Relaxed crystal structures

CuFe2InSe4 (I-42m), relaxed in r2SCAN:
{"group": "I-42m", "cell": {"a": 5.683, "c": 11.63}, "sites": [["Cu", "2a", 0, 0, 0], ["Fe", "4d", 0, 0.5, 0.25], ["In", "2b", 0, 0, 0.5], ["Se", "8i", 0.2344, 0.2344, 0.1294]]}

CuMn2InS4 (Pm), relaxed in r2SCAN:
{"group": "Pm", "cell": {"a": 6.732, "b": 3.939, "c": 6.438, "beta": 90.52}, "sites": [["Cu", "1a", 0.333, 0, 0], ["In", "1b", 0.8598, 0.5, -0.0114], ["Mn", "1a", 0.6608, 0, 0.4878], ["Mn", "1b", 0.1908, 0.5, 0.4992], ["S", "1a", 0.3378, 0, 0.357], ["S", "1b", 0.8462, 0.5, 0.3782], ["S", "1a", 0.6582, 0, 0.8683], ["S", "1b", 0.2022, 0.5, 0.8721]]}

Cu2InCrS4 (Pm), relaxed in r2SCAN:
{"group": "Pm", "cell": {"a": 6.386, "b": 3.665, "c": 6.082, "beta": 90.23}, "sites": [["Cr", "1a", 0, 0, 0], ["In", "1b", 0.4948, 0.5, -0.0419], ["Cu", "1a", 0.6741, 0, 0.4002], ["Cu", "1b", 0.1591, 0.5, 0.4164], ["S", "1a", 0.3266, 0, 0.245], ["S", "1b", 0.8401, 0.5, 0.2284], ["S", "1a", 0.6934, 0, 0.7627], ["S", "1b", 0.1399, 0.5, 0.7811]]}

Cu2InCrSe4 (Pm), relaxed in r2SCAN:
{"group": "Pm", "cell": {"a": 6.707, "b": 3.858, "c": 6.393, "beta": 90.24}, "sites": [["Cr", "1a", 0, 0, 0], ["In", "1b", 0.4941, 0.5, -0.0447], ["Cu", "1a", 0.6709, 0, 0.3958], ["Cu", "1b", 0.16, 0.5, 0.4114], ["Se", "1a", 0.3264, 0, 0.246], ["Se", "1b", 0.8382, 0.5, 0.2293], ["Se", "1a", 0.6924, 0, 0.7601], ["Se", "1b", 0.1393, 0.5, 0.7785]]}

CuInSe2 (P3m1), no spin, relaxed in r2SCAN:
{"group": "P3m1", "cell": {"a": 3.956, "c": 6.587}, "sites": [["In", "1a", 0, 0, -0.03], ["Cu", "1c", "2/3", "1/3", 0.3986], ["Se", "1b", "1/3", "2/3", 0.2426], ["Se", "1c", "2/3", "1/3", 0.7533]]}

Cu2InCrS4 (Pm), relaxed in r2SCAN:
{"group": "Pm", "cell": {"a": 6.467, "b": 3.65, "c": 6.492, "beta": 110.49}, "sites": [["Cr", "1a", 0, 0, 0], ["In", "1b", 0.5047, 0.5, -0.0374], ["Cu", "1a", 0.1405, 0, 0.4293], ["Cu", "1b", 0.6267, 0.5, 0.4003], ["S", "1a", 0.7639, 0, 0.2466], ["S", "1b", 0.2364, 0.5, 0.2499], ["S", "1a", 0.2355, 0, 0.7863], ["S", "1b", 0.7851, 0.5, 0.7755]]}

Cu2InCrS4 (Cm), relaxed in r2SCAN:
{"group": "Cm", "cell": {"a": 12.346, "b": 3.689, "c": 6.405, "beta": 100.66}, "sites": [["Cr", "2a", 0, 0, 0], ["In", "2a", 0.4744, 0, 0.4911], ["Cu", "2a", 0.2158, 0, 0.0657], ["Cu", "2a", 0.6901, 0, 0.566], ["S", "2a", 0.1254, 0, 0.3556], ["S", "2a", 0.6189, 0, 0.885], ["S", "2a", 0.879, 0, 0.6534], ["S", "2a", 0.3951, 0, 0.1034]]}

CuMnInSe2 (Cm), relaxed in r2SCAN:
{"group": "Cm", "cell": {"a": 14.558, "b": 4.03, "c": 4.041, "beta": 106.6}, "sites": [["In", "2a", 0.015, 0, 0.915], ["Cu", "2a", 0.764, 0, 0.2361], ["Mn", "2a", 0.2653, 0, 0.739], ["Se", "2a", 0.3724, 0, 0.3496], ["Se", "2a", 0.6573, 0, 0.629]]}
